Relaxed point defects in Ti5VC5 (C2/m)

Each is one defect in a periodic cell, named by the atoms that it adds and removes. Nearby atoms may have rearranged, and its site needn't be the most stable one. Unless it was free, the lattice is the bulk crystal's, which may come from another functional.

One interstitial He atom (C30HeTi30V6), relaxed in r2SCAN with the lattice free:
67
Lattice="-2.8514 -6.4318 -5.7798 2.8514 -6.4318 5.7798 -9.5899 0 -0.0057" pbc="T T T"
Ti -9.675 -6.45 -4.796
C -4.759 -6.45 -4.799
C -1.92 -6.45 -3.861
Ti -1.894 -8.6 -3.767
Ti -6.692 -6.45 -3.782
C -6.713 -4.308 -3.841
Ti -1.894 -4.3 -3.767
V -8.62 -8.593 -2.892
C -3.824 -8.592 -2.881
C -8.62 -6.45 -2.876
V -3.832 -6.45 -2.894
V -8.62 -4.307 -2.892
C -3.824 -4.308 -2.881
Ti -10.585 -6.45 -2.077
Ti -5.746 -8.604 -2
Ti -5.746 -4.296 -2
C -10.52 -8.585 -1.918
C -5.711 -6.45 -1.932
C -10.52 -4.315 -1.918
C -5.728 -2.16 -1.925
Ti -7.551 -10.739 -0.989
C -2.891 -10.737 -0.96
C -7.689 -8.578 -0.962
Ti -2.757 -8.587 -0.984
Ti -7.486 -6.45 -1.025
C -2.879 -6.45 -0.955
C -7.689 -4.322 -0.962
Ti -2.757 -4.313 -0.984
Ti -7.551 -2.161 -0.989
C -2.891 -2.163 -0.96
Ti -4.795 -10.729 0.007
Ti 0 -8.826 0.01
Ti -4.795 -6.45 0.007
He 0.001 -6.45 0.006
Ti 0 -4.074 0.01
Ti -4.795 -2.171 0.007
Ti 0 -0.018 0.01
C -6.699 -10.737 0.973
Ti -2.039 -10.739 1.003
Ti -6.834 -8.587 0.998
C -1.9 -8.578 0.976
C -6.711 -6.45 0.969
Ti -2.104 -6.45 1.039
Ti -6.834 -4.313 0.998
C -1.9 -4.322 0.976
C -6.699 -2.163 0.973
Ti -2.039 -2.161 1.003
C 0.93 -8.585 1.932
C -3.879 -6.45 1.946
C 0.93 -4.315 1.932
C -3.862 -2.16 1.939
Ti -3.844 -8.604 2.014
Ti -3.844 -4.296 2.014
Ti 0.995 -6.45 2.091
C -5.766 -8.592 2.895
V -0.97 -8.593 2.905
V -5.758 -6.45 2.907
C -0.97 -6.45 2.889
C -5.766 -4.308 2.895
V -0.97 -4.307 2.905
Ti -7.696 -8.6 3.781
Ti -2.898 -6.45 3.796
Ti -7.696 -4.3 3.781
C -7.67 -6.45 3.874
C -2.877 -4.308 3.855
C -4.831 -6.45 4.813
Ti 0.084 -6.45 4.81

One interstitial Zn atom (C30Ti30V6Zn), relaxed in r2SCAN with the lattice free:
67
Lattice="-2.8612 -6.4518 -5.8033 2.8612 -6.4518 5.8033 -9.6218 0 -0.0063" pbc="T T T"
Ti -9.727 -6.455 -4.806
C -4.768 -6.449 -4.837
C -1.927 -6.452 -3.867
C -6.731 -4.315 -3.86
Ti -1.901 -8.602 -3.804
Ti -6.708 -6.451 -3.793
Ti -1.901 -4.306 -3.79
V -8.648 -8.602 -2.913
C -3.83 -8.602 -2.929
C -8.647 -6.451 -2.903
V -3.83 -6.431 -2.926
V -8.653 -4.32 -2.888
C -3.836 -4.301 -2.912
Ti -5.816 -8.602 -2.114
C -10.529 -8.602 -1.97
Ti -10.582 -6.445 -2.025
C -5.752 -6.437 -1.955
Ti -5.775 -4.301 -2.022
C -10.555 -4.3 -1.948
C -5.743 -2.15 -1.903
Ti -7.577 -10.751 -1.005
C -2.881 -10.769 -0.99
C -7.733 -8.602 -0.985
Ti -2.686 -8.602 -1.043
Ti -7.577 -6.452 -1.005
C -2.881 -6.435 -0.99
C -7.714 -4.303 -0.978
Ti -2.756 -4.296 -1.009
Ti -7.591 -2.15 -0.985
C -2.898 -2.15 -0.98
Ti -4.811 -10.963 -0.006
Ti -9.622 -8.602 -0.009
Zn -4.811 -8.602 -0.006
Ti -4.811 -6.241 -0.006
Ti -9.622 -4.304 -0.009
Ti -4.811 -2.15 -0.006
C -6.741 -10.769 0.979
Ti -2.045 -10.751 0.993
Ti -6.936 -8.602 1.031
C -1.889 -8.602 0.973
Ti -2.045 -6.452 0.993
C -6.741 -6.435 0.979
Ti -6.866 -4.296 0.997
C -1.907 -4.303 0.966
C -6.724 -2.15 0.968
Ti -2.03 -2.15 0.973
C -3.87 -6.437 1.944
C 0.934 -4.3 1.936
C -3.879 -2.15 1.892
C 0.908 -8.602 1.958
Ti 0.961 -6.445 2.013
Ti -3.846 -4.301 2.01
Ti -3.806 -8.602 2.103
C -5.791 -8.602 2.918
V -0.973 -8.602 2.901
C -0.975 -6.451 2.892
V -5.792 -6.431 2.915
C -5.786 -4.301 2.9
V -0.968 -4.32 2.877
Ti -7.721 -8.602 3.793
Ti -2.914 -6.451 3.782
Ti -7.721 -4.306 3.778
C -2.891 -4.315 3.848
C -7.694 -6.452 3.856
Ti 0.106 -6.455 4.794
C -4.853 -6.449 4.826
Ti -6.76 -6.448 5.794

One interstitial O atom (C30OTi30V6), relaxed in r2SCAN with the lattice free:
67
Lattice="-2.8486 -6.4298 -5.7618 2.8486 -6.4298 5.7618 -9.5721 0 -0.0099" pbc="T T T"
Ti -9.663 -6.431 -4.772
C -4.752 -6.431 -4.8
Ti -1.885 -8.569 -3.766
Ti -6.677 -6.431 -3.775
C -1.914 -6.431 -3.848
Ti -1.885 -4.293 -3.766
V -8.597 -8.591 -2.904
C -3.815 -8.578 -2.888
C -8.598 -6.431 -2.893
V -3.815 -6.431 -2.897
V -8.597 -4.271 -2.904
C -3.815 -4.284 -2.888
Ti -5.745 -8.565 -2.001
Ti -10.508 -6.431 -1.973
Ti -5.745 -4.297 -2.001
C -10.506 -8.579 -1.936
C -5.716 -6.431 -1.939
C -10.506 -4.283 -1.936
Ti -7.541 -10.715 -0.996
C -2.881 -10.715 -0.976
C -7.663 -8.579 -0.975
Ti -2.766 -8.579 -0.997
Ti -7.562 -6.431 -0.99
C -2.887 -6.431 -0.975
C -7.663 -4.283 -0.975
Ti -2.766 -4.283 -0.997
Ti -7.541 -2.147 -0.996
C -2.881 -2.147 -0.976
Ti -4.782 -10.715 -0.008
Ti -9.568 -8.495 -0.012
O -9.568 -6.431 -0.012
Ti -4.782 -6.431 -0.008
Ti -9.568 -4.367 -0.012
Ti -4.782 -2.147 -0.008
C -6.683 -10.715 0.961
Ti -2.023 -10.715 0.981
Ti -6.798 -8.579 0.982
C -1.901 -8.579 0.96
C -6.677 -6.431 0.96
Ti -2.002 -6.431 0.974
Ti -6.798 -4.283 0.982
C -1.901 -4.283 0.96
C -6.683 -2.147 0.961
Ti -2.023 -2.147 0.981
C -3.846 -10.715 1.915
C 0.942 -8.579 1.921
C -3.848 -6.431 1.924
C 0.942 -4.283 1.921
C -3.846 -2.147 1.915
Ti -3.819 -8.565 1.986
Ti 0.944 -6.431 1.958
Ti -3.819 -4.297 1.986
C -5.749 -8.578 2.873
V -0.967 -8.591 2.889
V -5.749 -6.431 2.882
C -0.966 -6.431 2.878
C -5.749 -4.284 2.873
V -0.967 -4.271 2.889
Ti -7.679 -8.569 3.75
C -2.869 -8.577 3.832
C -7.65 -6.431 3.832
Ti -2.887 -6.431 3.76
Ti -7.679 -4.293 3.75
C -2.869 -4.285 3.832
C -4.812 -6.431 4.785
Ti 0.099 -6.431 4.757
Ti -6.719 -6.431 5.749

One interstitial N atom (C30NTi30V6), relaxed in r2SCAN with the lattice free:
67
Lattice="-2.8508 -6.4298 -5.7613 2.8508 -6.4298 5.7613 -9.5728 0 -0.0132" pbc="T T T"
Ti -9.664 -6.429 -4.786
C -4.751 -6.428 -4.796
Ti -1.896 -8.572 -3.762
Ti -6.677 -6.438 -3.77
C -1.914 -6.427 -3.841
C -6.697 -4.295 -3.844
Ti -1.884 -4.272 -3.774
V -8.6 -8.572 -2.897
C -3.817 -8.572 -2.895
C -8.606 -6.426 -2.892
V -3.816 -6.41 -2.9
V -8.608 -4.306 -2.879
C -3.817 -4.289 -2.888
Ti -10.54 -6.443 -2.006
Ti -5.746 -4.277 -2.01
C -10.512 -8.572 -1.948
Ti -5.709 -8.572 -1.932
C -5.726 -6.42 -1.935
C -10.509 -4.289 -1.939
C -5.717 -2.143 -1.927
Ti -7.557 -10.724 -1.004
C -2.88 -10.726 -0.972
C -7.687 -8.572 -0.987
Ti -2.821 -8.572 -0.963
Ti -7.557 -6.421 -1.004
C -2.88 -6.419 -0.972
C -7.672 -4.287 -0.984
Ti -2.759 -4.286 -0.994
Ti -7.54 -2.143 -1.017
C -2.879 -2.143 -0.973
Ti -4.786 -10.613 -0.009
Ti -9.573 -8.572 -0.016
N -4.786 -8.572 -0.009
Ti -4.786 -6.532 -0.009
Ti -9.573 -4.288 -0.016
Ti -4.786 -2.143 -0.009
Ti -6.752 -8.572 0.945
C -6.693 -10.726 0.954
Ti -2.015 -10.724 0.985
C -1.886 -8.572 0.968
C -6.693 -6.419 0.954
Ti -2.015 -6.421 0.985
Ti -6.813 -4.286 0.975
C -1.9 -4.287 0.965
C -6.693 -2.143 0.954
Ti -2.032 -2.143 0.998
Ti -3.864 -8.572 1.913
C 0.94 -8.572 1.929
C -3.846 -6.42 1.917
C 0.936 -4.289 1.921
C -3.855 -2.143 1.908
Ti 0.967 -6.443 1.987
Ti -3.826 -4.277 1.992
C -5.756 -8.572 2.876
V -0.972 -8.572 2.878
V -5.757 -6.41 2.882
C -0.966 -6.426 2.874
C -5.756 -4.289 2.869
V -0.965 -4.306 2.861
Ti -7.676 -8.572 3.744
C -7.658 -6.427 3.822
Ti -2.896 -6.438 3.751
Ti -7.689 -4.272 3.756
C -2.875 -4.295 3.826
C -4.821 -6.428 4.777
Ti 0.092 -6.429 4.768
Ti -6.722 -6.427 5.745

One interstitial F atom (C30FTi30V6), relaxed in r2SCAN with the lattice free:
67
Lattice="-2.8503 -6.4345 -5.772 2.8503 -6.4345 5.772 -9.5834 0 -0.0072" pbc="T T T"
Ti -9.693 -6.434 -4.799
C -4.784 -6.442 -4.822
C -1.942 -6.439 -3.864
Ti -1.9 -8.582 -3.75
Ti -6.715 -6.435 -3.787
Ti -1.92 -4.292 -3.786
V -8.632 -8.582 -2.89
C -3.849 -8.582 -2.91
C -8.64 -6.436 -2.901
V -3.849 -6.432 -2.899
V -8.64 -4.297 -2.91
C -3.849 -4.293 -2.908
Ti -5.773 -8.582 -2.009
Ti -10.569 -6.437 -2.024
Ti -5.773 -4.294 -2.022
C -0.957 -8.582 -1.926
C -5.753 -6.437 -1.946
C -0.964 -4.29 -1.938
Ti -7.576 -10.726 -1.01
C -2.915 -10.727 -0.986
C -7.701 -8.582 -0.99
Ti -2.787 -8.582 -1.006
Ti -7.576 -6.437 -1.01
C -2.915 -6.436 -0.986
C -7.704 -4.287 -0.987
Ti -2.795 -4.294 -1.011
Ti -7.536 -2.147 -1.034
C -2.909 -2.147 -0.983
Ti -0.027 -12.786 -0.015
Ti -4.819 -10.73 -0.019
Ti -0.027 -8.582 -0.015
Ti -4.819 -6.434 -0.019
Ti -0.027 -4.377 -0.015
Ti -4.819 -2.147 -0.019
F -0.027 -2.147 -0.015
C -6.723 -10.727 0.949
C -6.723 -6.436 0.949
C -1.934 -4.287 0.95
C -6.73 -2.147 0.946
Ti -2.063 -10.726 0.973
Ti -6.851 -8.582 0.969
C -1.937 -8.582 0.953
Ti -2.063 -6.437 0.973
Ti -6.843 -4.294 0.973
Ti -2.103 -2.147 0.997
C -3.886 -10.727 1.909
C 0.902 -8.582 1.896
C -3.886 -6.437 1.909
C 0.909 -4.29 1.908
C -3.899 -2.147 1.918
Ti -3.866 -8.582 1.972
Ti 0.93 -6.437 1.986
Ti -3.865 -4.294 1.985
C -5.79 -8.582 2.873
V -1.006 -8.582 2.852
V -5.79 -6.432 2.862
C -0.998 -6.436 2.864
C -5.79 -4.293 2.871
V -0.998 -4.297 2.873
Ti -7.739 -8.582 3.713
Ti -2.923 -6.435 3.75
Ti -7.718 -4.292 3.748
C -2.889 -8.582 3.817
C 1.887 -6.439 3.834
C -2.902 -4.292 3.826
C -4.854 -6.442 4.785
Ti 0.055 -6.434 4.761

One interstitial S atom (C30STi30V6), relaxed in r2SCAN with the lattice free:
67
Lattice="-2.8637 -6.4519 -5.798 2.8637 -6.4519 5.798 -9.6165 0 -0.0132" pbc="T T T"
Ti -9.724 -6.454 -4.813
C -4.768 -6.447 -4.831
C -1.929 -6.449 -3.867
C -6.721 -4.321 -3.859
Ti -1.906 -8.602 -3.799
Ti -6.706 -6.456 -3.792
Ti -1.897 -4.295 -3.787
V -8.648 -8.602 -2.928
C -3.831 -8.602 -2.93
C -8.646 -6.447 -2.913
V -3.828 -6.419 -2.934
V -8.652 -4.333 -2.882
C -3.834 -4.305 -2.904
Ti -5.795 -8.602 -2.069
C -10.529 -8.602 -1.977
Ti -10.583 -6.457 -2.03
C -5.759 -6.431 -1.957
Ti -5.774 -4.296 -2.025
C -10.551 -4.303 -1.95
C -5.737 -2.15 -1.906
Ti -7.594 -10.763 -1.015
C -2.876 -10.774 -0.984
C -7.735 -8.602 -0.996
Ti -2.725 -8.602 -1.025
Ti -7.594 -6.441 -1.015
C -2.876 -6.43 -0.984
C -7.712 -4.305 -0.986
Ti -2.756 -4.298 -1.003
Ti -7.58 -2.15 -1.005
C -2.891 -2.15 -0.979
Ti -9.616 -12.896 -0.016
Ti -4.808 -10.853 -0.009
Ti -9.616 -8.602 -0.016
S -4.808 -8.602 -0.009
Ti -4.808 -6.351 -0.009
Ti -9.616 -4.308 -0.016
Ti -4.808 -2.15 -0.009
C -6.74 -10.774 0.966
Ti -2.022 -10.763 0.996
Ti -6.891 -8.602 1.006
C -1.882 -8.602 0.977
C -6.74 -6.43 0.966
Ti -2.022 -6.441 0.996
Ti -6.86 -4.298 0.985
C -1.904 -4.305 0.967
C -6.725 -2.15 0.961
Ti -2.036 -2.15 0.986
C -3.857 -6.431 1.939
C 0.935 -4.303 1.931
C -3.879 -2.15 1.887
C 0.913 -8.602 1.959
Ti 0.967 -6.457 2.011
Ti -3.842 -4.296 2.006
Ti -3.821 -8.602 2.05
C -5.785 -8.602 2.912
V -0.968 -8.602 2.91
V -5.788 -6.419 2.916
C -0.97 -6.447 2.894
C -5.782 -4.305 2.885
V -0.964 -4.333 2.864
Ti -7.71 -8.602 3.781
Ti -2.91 -6.456 3.774
C -7.688 -6.449 3.848
Ti -7.719 -4.295 3.768
C -2.895 -4.321 3.841
Ti 0.108 -6.454 4.795
C -4.848 -6.447 4.812

One interstitial Co atom (C30CoTi30V6), relaxed in r2SCAN with the lattice free:
67
Lattice="-2.8898 -6.4172 -5.7485 2.864 -6.4741 5.8248 -9.6406 -0.0191 -0.0231" pbc="T T T"
C -4.808 -6.437 -4.774
Ti -9.744 -6.427 -4.745
C -6.773 -8.59 -3.803
C -1.936 -6.425 -3.785
C -6.755 -4.297 -3.842
Ti -1.922 -4.281 -3.758
Ti -1.907 -8.559 -3.701
Ti -6.75 -6.441 -3.742
V -3.859 -6.44 -2.854
V -8.656 -4.274 -2.925
C -3.848 -4.288 -2.87
V -8.693 -8.588 -2.835
C -3.865 -8.59 -2.847
C -8.682 -6.423 -2.843
Ti -5.82 -8.582 -1.961
C -10.593 -4.267 -1.972
Ti -5.786 -4.296 -1.986
C -5.78 -10.736 -1.879
C -10.6 -8.589 -1.877
Ti -10.606 -6.422 -1.927
C -5.798 -6.436 -1.9
Ti -2.816 -8.623 -0.964
C -2.976 -6.451 -0.951
C -7.674 -4.254 -0.988
Ti -2.776 -4.293 -0.971
Ti -7.535 -2.119 -1.001
C -2.905 -2.148 -0.961
Ti -7.614 -10.735 -0.933
C -2.924 -10.749 -0.916
C -7.745 -8.586 -0.92
Ti -7.659 -6.411 -0.94
Ti -9.561 -3.915 -0.179
Ti -4.836 -10.763 0.049
Ti -4.889 -6.466 0.017
Ti -4.808 -2.144 0.014
Ti 0.018 -0.046 0.043
Ti -0.032 -8.491 0.087
Co -0.287 -5.71 0.771
C -6.748 -10.762 1.02
Ti -6.856 -8.63 1.023
C -1.971 -8.639 1.016
Ti -2.252 -6.56 0.994
C -6.722 -6.464 1.019
Ti -6.862 -4.305 1.019
C -1.877 -4.344 0.975
C -6.726 -2.158 0.982
Ti -2.052 -2.158 1.015
Ti -2.061 -10.763 1.06
C 0.932 -4.326 1.924
C -8.695 -8.649 1.961
C -3.973 -6.475 1.997
Ti -3.868 -4.321 2.026
Ti -3.886 -8.636 2.057
Ti -8.511 -6.56 2.125
C -5.798 -8.617 2.945
C -0.957 -6.47 2.851
C -5.793 -4.311 2.924
V -0.975 -4.315 2.912
V -0.981 -8.611 2.959
V -5.773 -6.47 2.974
Ti -7.743 -8.621 3.8
Ti -2.9 -6.461 3.806
Ti -7.728 -4.328 3.801
C -2.871 -8.609 3.891
C -7.669 -6.476 3.97
Ti 0.102 -6.469 4.837
C -4.838 -6.464 4.855

One interstitial Cl atom (C30ClTi30V6), relaxed in r2SCAN with the lattice free:
67
Lattice="-2.8606 -6.4665 -5.8098 2.8752 -6.4665 5.8025 -9.6304 0.0109 -0.0132" pbc="T T T"
Ti -2.916 -6.425 -5.746
Ti -9.761 -6.411 -4.791
C -4.804 -6.423 -4.81
C -6.775 -8.581 -3.878
Ti -1.946 -8.562 -3.754
Ti -6.734 -6.431 -3.813
C -1.96 -6.419 -3.842
Ti -1.933 -4.264 -3.77
V -8.681 -8.554 -2.898
C -3.864 -8.592 -2.913
C -8.686 -6.413 -2.929
V -3.867 -6.406 -2.945
V -8.695 -4.293 -2.886
C -3.87 -4.262 -2.892
Ti -0.993 -10.721 -1.989
C -5.781 -6.409 -1.961
Ti -1.003 -6.439 -2.005
Ti -5.818 -4.254 -2.024
C -5.778 -10.742 -1.935
Ti -5.768 -8.585 -1.939
C -0.963 -8.575 -1.926
C -0.964 -4.275 -1.918
Ti -7.684 -6.414 -1.175
Ti -7.609 -10.727 -0.989
C -2.908 -10.747 -0.958
C -7.758 -8.563 -0.977
C -2.868 -6.415 -0.97
C -7.743 -4.272 -0.966
Ti -2.779 -4.266 -0.981
Ti -7.603 -2.111 -1
C -2.926 -2.128 -0.951
Ti -2.841 -8.599 -0.944
Ti -4.683 -6.537 -0.122
Ti -4.821 -10.666 -0.003
C -4.826 -8.587 -0.003
Ti -0.022 -8.603 0.018
Ti -0.031 -4.25 0.015
Ti -4.838 -2.085 0.007
C -6.766 -10.758 0.98
Ti -2.06 -10.736 1.011
Ti -6.815 -8.75 0.95
C -1.909 -8.581 1
Cl -6.723 -6.38 0.993
Ti -2.047 -6.416 1.042
C -1.942 -4.269 0.993
Ti -6.925 -4.055 1.005
C -6.778 -2.065 0.984
Ti -2.089 -2.122 1.024
C -3.89 -10.743 1.943
Ti -3.915 -8.572 1.95
C 0.921 -8.578 1.964
C -3.887 -6.408 1.962
Ti -3.884 -4.264 2.046
C 0.898 -4.258 1.961
Ti 0.794 -6.435 2.098
C -5.819 -8.555 2.926
V -1.015 -8.632 2.925
C -1.02 -6.423 2.939
C -5.824 -4.277 2.913
V -1.007 -4.231 2.906
V -5.734 -6.394 3.192
Ti 1.885 -8.578 3.798
Ti -2.91 -6.429 3.812
C -2.899 -8.581 3.887
C 1.902 -6.42 3.91
Ti 0.07 -6.425 4.846
C -4.876 -6.416 4.874

One interstitial B atom (BC30Ti30V6), relaxed in r2SCAN with the lattice free:
67
Lattice="-2.8564 -6.4411 -5.7731 2.8564 -6.4411 5.7731 -9.5891 0 -0.0145" pbc="T T T"
Ti -9.689 -6.452 -4.783
C -4.762 -6.449 -4.801
Ti -1.901 -8.596 -3.759
Ti -6.692 -6.457 -3.769
C -1.924 -6.447 -3.839
C -6.71 -4.322 -3.836
Ti -1.891 -4.292 -3.772
V -8.609 -8.596 -2.887
C -3.823 -8.596 -2.905
C -8.624 -6.449 -2.886
V -3.822 -6.429 -2.899
V -8.629 -4.322 -2.877
C -3.827 -4.303 -2.891
Ti -5.734 -8.596 -1.952
Ti -10.56 -6.46 -2.004
Ti -5.759 -4.294 -2.007
C -10.53 -8.596 -1.948
C -5.741 -6.429 -1.94
C -10.527 -4.305 -1.937
C -5.73 -2.155 -1.918
Ti -7.568 -10.751 -0.999
C -2.878 -10.765 -0.973
C -7.716 -8.596 -0.986
Ti -2.818 -8.596 -0.961
Ti -7.568 -6.441 -0.999
C -2.878 -6.427 -0.973
C -7.689 -4.302 -0.976
Ti -2.762 -4.299 -0.993
Ti -7.56 -2.155 -1.005
C -2.89 -2.155 -0.966
Ti -4.797 -10.717 -0.002
B -4.797 -8.596 -0.002
Ti -0.003 -8.596 0.006
Ti -4.797 -6.475 -0.002
Ti -0.003 -4.3 0.006
Ti -4.797 -2.155 -0.002
Ti -0.003 -0.01 0.006
C -6.716 -10.765 0.97
Ti -2.026 -10.751 0.996
Ti -6.776 -8.596 0.958
C -1.878 -8.596 0.983
C -6.716 -6.427 0.97
Ti -2.026 -6.441 0.996
Ti -6.832 -4.299 0.99
C -1.905 -4.302 0.972
C -6.704 -2.155 0.963
Ti -2.034 -2.155 1.002
Ti -3.861 -8.596 1.948
C 0.936 -8.596 1.944
C -3.853 -6.429 1.937
C 0.933 -4.305 1.934
C -3.865 -2.155 1.915
Ti 0.966 -6.46 2.001
Ti -3.835 -4.294 2.004
C -5.771 -8.596 2.901
V -0.985 -8.596 2.884
V -5.772 -6.429 2.896
C -0.971 -6.449 2.882
C -5.767 -4.303 2.887
V -0.966 -4.322 2.874
Ti -7.693 -8.596 3.756
Ti -2.903 -6.457 3.766
C -7.671 -6.447 3.836
Ti -7.703 -4.292 3.769
C -2.885 -4.322 3.833
Ti 0.094 -6.452 4.78
C -4.832 -6.449 4.797

One interstitial Ni atom (C30NiTi30V6), relaxed in r2SCAN with the lattice free:
67
Lattice="-2.8608 -6.4749 -5.8243 2.8885 -6.4185 5.7477 -9.6359 0.0206 -0.0216" pbc="T T T"
C -4.762 -6.465 -4.855
Ti -9.73 -6.445 -4.844
C -6.725 -8.599 -3.899
C -1.922 -6.451 -3.891
Ti -1.898 -8.601 -3.832
Ti -6.699 -6.461 -3.814
Ti -1.909 -4.306 -3.811
V -8.649 -8.584 -2.964
C -8.653 -6.431 -2.959
V -8.65 -4.268 -2.969
C -3.831 -8.618 -2.933
V -3.842 -6.448 -2.928
C -3.833 -4.311 -2.915
Ti -10.601 -6.432 -2.073
Ti -5.758 -8.61 -2.034
C -0.946 -8.604 -1.988
C -5.748 -6.45 -1.966
C -10.57 -4.279 -1.992
Ti -5.772 -4.297 -2.04
C -5.715 -2.147 -1.872
C -2.839 -10.784 -1.071
Ti -7.561 -10.725 -1.079
C -7.758 -8.57 -1.054
Ti -7.605 -6.399 -1.072
Ti -2.797 -8.619 -1.04
C -2.896 -6.454 -1.011
C -7.711 -4.27 -1.024
Ti -2.766 -4.304 -1.022
C -2.882 -2.158 -0.982
Ti -7.581 -2.133 -1.018
Ti -4.713 -11.197 -0.25
Ti -0.038 -8.572 -0.071
Ti -9.624 -4.259 -0.065
Ti -4.821 -6.496 -0.033
Ti -4.8 -2.074 0.004
Ti -9.624 0.017 -0.019
Ni -5.05 -9.265 0.562
C -6.668 -10.677 0.859
Ti -2.015 -10.736 0.927
C -1.882 -8.577 0.929
Ti -7.043 -8.464 0.902
C -6.758 -6.389 0.908
Ti -2.014 -6.414 0.936
Ti -6.849 -4.258 0.949
C -1.9 -4.279 0.932
C -6.733 -2.109 0.943
Ti -2.033 -2.14 0.988
C -3.855 -10.702 1.81
C 0.876 -8.566 1.905
C -3.85 -6.397 1.872
C 0.955 -4.268 1.897
Ti -3.672 -8.487 2.047
Ti 0.96 -6.401 1.969
Ti -3.848 -4.27 1.96
C -5.754 -8.544 2.764
C -5.777 -4.256 2.845
V -0.947 -4.29 2.82
V -0.927 -8.571 2.88
V -5.773 -6.408 2.853
C -0.951 -6.424 2.855
Ti -7.692 -8.559 3.701
Ti -2.896 -6.42 3.715
Ti -7.713 -4.252 3.729
C -7.663 -6.41 3.781
C -2.875 -4.296 3.776
Ti 0.173 -6.45 4.737
C -4.835 -6.398 4.754
